Relaxed structures: Fm-3m Pb(100) on Pnma NaMgF3(101)

5 cells of Pb(100) on 1 of NaMgF3(101), with [031] along [010]; the film is strained by −3.5% and −3.8% in the plane and +6.4% along its normal. The learned potential PET-MAD placed the film on the substrate, for up to three pairs of terminations. DFT then relaxed up to 6 Å on each side of the interface, with the rest of the substrate held and the rest of the film rigid, and the same atoms of each slab alone.

The interface (F60Mg20Na20Pb25), relaxed in r2SCAN+rVV10:
125
Lattice="7.5526 0 0 0 7.5747 0 0 0 44.8" pbc="T T F"
F 5.662 3.258 6.853
F 0.256 5.093 7.054
F 3.512 5.092 7.059
F 1.887 7.318 7.106
Mg 3.846 3.244 7.441
Mg 7.48 3.244 7.439
Mg 0.026 6.947 7.488
Mg 3.748 6.947 7.487
F 5.663 6.737 7.606
F 3.969 1.305 7.719
F 7.354 1.306 7.718
F 1.887 3.022 7.656
Na 1.89 4.965 8.992
Na 1.889 1.169 9.071
F 4.163 3.595 9.313
F 7.162 3.594 9.312
Na 5.664 1.565 9.364
F 0.372 6.638 9.36
F 3.399 6.644 9.36
Na 5.666 5.337 9.535
F 5.664 7.333 10.728
F 0.399 1.403 10.838
F 3.374 1.404 10.841
F 1.888 3.776 10.946
Mg 3.781 3.291 11.229
Mg 7.548 3.29 11.228
Mg 0.005 7.09 11.237
Mg 3.772 7.091 11.238
F 5.665 2.791 11.464
F 4.161 5.189 11.598
F 7.162 5.187 11.597
F 1.888 6.846 11.735
Na 1.888 1.304 12.87
Na 1.888 4.988 12.976
F 0.381 2.985 13.142
F 3.396 2.985 13.142
F 4.157 7.519 13.116
F 7.172 7.519 13.116
Na 5.664 5.516 13.282
Na 5.664 1.626 13.388
F 5.664 3.65 14.536
F 0.381 5.314 14.648
F 3.396 5.314 14.648
F 1.888 0.111 14.776
Mg 0 3.42 15.022
Mg 3.776 3.42 15.022
Mg 0 7.207 15.022
Mg 3.776 7.207 15.022
F 5.664 6.729 15.267
F 4.157 1.526 15.395
F 7.172 1.526 15.395
F 1.888 3.19 15.508
Na 1.888 5.214 16.655
Na 1.888 1.323 16.762
F 4.157 3.854 16.902
F 7.172 3.854 16.902
F 0.381 6.895 16.927
F 3.396 6.895 16.927
Na 5.664 1.851 17.067
Na 5.664 5.536 17.173
F 5.664 7.56 18.321
F 0.381 1.649 18.434
F 3.396 1.649 18.434
F 1.888 4.021 18.562
Mg 0 3.542 18.807
Mg 3.776 3.542 18.807
Mg 0 7.33 18.807
Mg 3.776 7.33 18.807
F 5.664 3.064 19.053
F 4.157 5.435 19.181
F 7.172 5.435 19.181
F 1.888 7.1 19.293
Na 1.897 1.55 20.442
Na 1.898 5.24 20.548
F 4.137 0.194 20.704
F 7.168 0.192 20.696
F 0.38 3.227 20.729
F 3.409 3.241 20.738
Na 5.661 5.746 20.854
Na 5.655 1.871 20.975
F 5.671 3.89 22.172
F 0.388 5.548 22.212
F 1.88 0.351 22.34
F 3.37 5.559 22.253
Mg 0.03 3.664 22.623
Mg 3.765 3.675 22.646
Mg 7.545 7.435 22.608
Mg 3.761 7.454 22.63
F 5.648 6.979 22.815
F 4.162 1.774 23.021
F 7.186 1.765 23.01
F 1.899 3.381 23.144
Na 1.789 1.409 24.319
Na 1.861 5.433 24.265
F 4.164 4.129 24.529
F 7.238 4.09 24.511
F 0.318 7.123 24.515
Na 5.686 2.425 24.553
Na 5.753 5.749 24.612
F 3.375 7.182 24.563
Pb 3.138 7.177 27.243
Pb 4.556 4.096 27.533
Pb 0.172 5.574 27.521
Pb 6.094 0.983 27.617
Pb 1.593 2.529 27.579
Pb 0.85 0.267 29.938
Pb 3.844 1.775 29.957
Pb 6.873 3.299 29.976
Pb 2.361 4.848 29.966
Pb 5.356 6.315 29.967
Pb 6.121 1.026 32.524
Pb 1.59 2.541 32.524
Pb 4.611 4.056 32.524
Pb 0.079 5.571 32.524
Pb 3.1 7.086 32.524
Pb 0.833 0.266 35.271
Pb 3.854 1.781 35.271
Pb 6.875 3.296 35.271
Pb 2.344 4.811 35.271
Pb 5.365 6.326 35.271
Pb 6.121 1.024 37.8
Pb 1.589 2.538 37.8
Pb 4.611 4.053 37.8
Pb 0.079 5.568 37.8
Pb 3.1 7.083 37.8

The strained slab of Fm-3m Pb(100) alone (Pb25), relaxed in r2SCAN+rVV10:
25
Lattice="7.5526 0 0 0 7.5747 0 0 0 24" pbc="T T F"
Pb 6.11 1.05 6.952
Pb 1.579 2.562 6.951
Pb 4.599 4.081 6.951
Pb 0.068 5.592 6.951
Pb 3.089 7.108 6.95
Pb 0.823 0.29 9.377
Pb 3.844 1.806 9.376
Pb 6.865 3.321 9.377
Pb 2.333 4.835 9.376
Pb 5.355 6.351 9.377
Pb 6.109 1.044 11.992
Pb 1.578 2.559 11.992
Pb 4.599 4.074 11.992
Pb 0.067 5.589 11.992
Pb 3.088 7.104 11.992
Pb 0.821 0.284 14.739
Pb 3.842 1.799 14.739
Pb 6.864 3.314 14.739
Pb 2.332 4.829 14.739
Pb 5.353 6.344 14.739
Pb 6.109 1.042 17.267
Pb 1.578 2.557 17.267
Pb 4.599 4.071 17.267
Pb 0.067 5.586 17.267
Pb 3.088 7.101 17.267

The interface (F60Mg20Na20Pb25), relaxed in r2SCAN+rVV10:
125
Lattice="7.5526 0 0 0 7.5747 0 0 0 44.8" pbc="T T F"
Na 1.885 0.769 7.041
F 4.102 3.557 7.019
F 7.222 3.554 7.018
Na 1.888 5.058 6.952
F 0.35 6.699 7
F 3.42 6.702 7
Na 5.66 1.81 7.243
Na 5.667 5.249 7.257
F 5.663 7.38 8.37
F 0.371 1.409 8.557
F 3.401 1.411 8.556
F 1.886 3.784 8.735
Mg 0 3.311 8.936
Mg 3.774 3.314 8.936
Mg 3.806 7.085 8.903
Mg 7.52 7.084 8.904
F 5.663 2.838 9.231
F 4.177 5.206 9.292
F 7.143 5.203 9.288
F 1.887 6.854 9.351
Na 1.89 1.303 10.58
Na 1.889 5.007 10.7
F 4.15 7.51 10.808
F 7.173 7.507 10.808
F 0.379 2.99 10.851
F 3.394 2.992 10.851
Na 5.663 5.51 10.992
Na 5.663 1.622 11.115
F 5.664 3.65 12.25
F 0.381 5.314 12.363
F 3.396 5.314 12.363
F 1.888 0.111 12.491
Mg 0 3.42 12.736
Mg 3.776 3.42 12.736
Mg 0 7.207 12.736
Mg 3.776 7.207 12.736
F 5.664 6.729 12.982
F 4.157 1.526 13.11
F 7.172 1.526 13.11
F 1.888 3.19 13.222
Na 1.888 5.214 14.37
Na 1.888 1.323 14.476
F 4.157 3.854 14.616
F 7.172 3.854 14.616
F 0.381 6.895 14.641
F 3.396 6.895 14.641
Na 5.664 1.851 14.781
Na 5.664 5.536 14.888
F 5.664 7.56 16.035
F 0.381 1.649 16.148
F 3.396 1.649 16.148
F 1.888 4.021 16.276
Mg 0 3.542 16.521
Mg 3.776 3.542 16.521
Mg 0 7.33 16.521
Mg 3.776 7.33 16.521
F 5.664 3.064 16.767
F 4.157 5.435 16.895
F 7.172 5.435 16.895
F 1.888 7.1 17.007
Na 1.888 1.549 18.155
Na 1.888 5.233 18.262
F 4.157 0.19 18.401
F 7.172 0.19 18.401
F 0.381 3.23 18.427
F 3.396 3.23 18.427
Na 5.664 5.761 18.567
Na 5.664 1.871 18.673
F 5.664 3.902 19.814
F 0.388 5.562 19.937
F 3.387 5.561 19.947
F 1.888 0.386 20.087
Mg 3.78 3.66 20.313
Mg 7.549 3.662 20.312
Mg 0.005 7.457 20.32
Mg 3.772 7.458 20.32
F 5.664 6.969 20.593
F 4.176 1.771 20.708
F 7.151 1.772 20.712
F 1.888 3.422 20.814
Na 1.899 5.42 22.008
Na 1.903 1.612 22.165
F 4.148 4.107 22.197
F 7.184 4.128 22.192
F 0.389 7.13 22.232
F 3.389 7.146 22.237
Na 5.658 2.026 22.46
Na 5.652 5.775 22.535
F 5.669 0.163 23.806
F 0.226 1.872 23.77
F 3.562 1.872 23.786
F 1.893 4.065 23.907
Mg 3.796 3.795 24.093
Mg 7.55 3.794 24.07
Mg 0.045 7.524 24.098
Mg 3.729 7.524 24.117
F 5.678 3.424 24.42
F 4.08 5.665 24.494
F 7.268 5.663 24.527
F 1.882 7.44 24.662
Pb 6.042 4.829 27.312
Pb 1.612 6.335 27.334
Pb 4.613 0.306 27.449
Pb 0.036 1.814 27.387
Pb 3.045 3.279 27.45
Pb 2.297 1.029 29.819
Pb 5.343 2.543 29.823
Pb 0.787 4.065 29.825
Pb 3.829 5.563 29.834
Pb 6.848 7.071 29.823
Pb 4.579 0.278 32.415
Pb 0.047 1.793 32.415
Pb 3.068 3.308 32.415
Pb 6.089 4.823 32.415
Pb 1.558 6.338 32.415
Pb 2.312 1.033 35.162
Pb 5.333 2.548 35.162
Pb 0.801 4.063 35.162
Pb 3.822 5.578 35.162
Pb 6.843 7.093 35.162
Pb 4.578 0.276 37.691
Pb 0.047 1.791 37.691
Pb 3.068 3.305 37.691
Pb 6.089 4.821 37.691
Pb 1.557 6.335 37.691
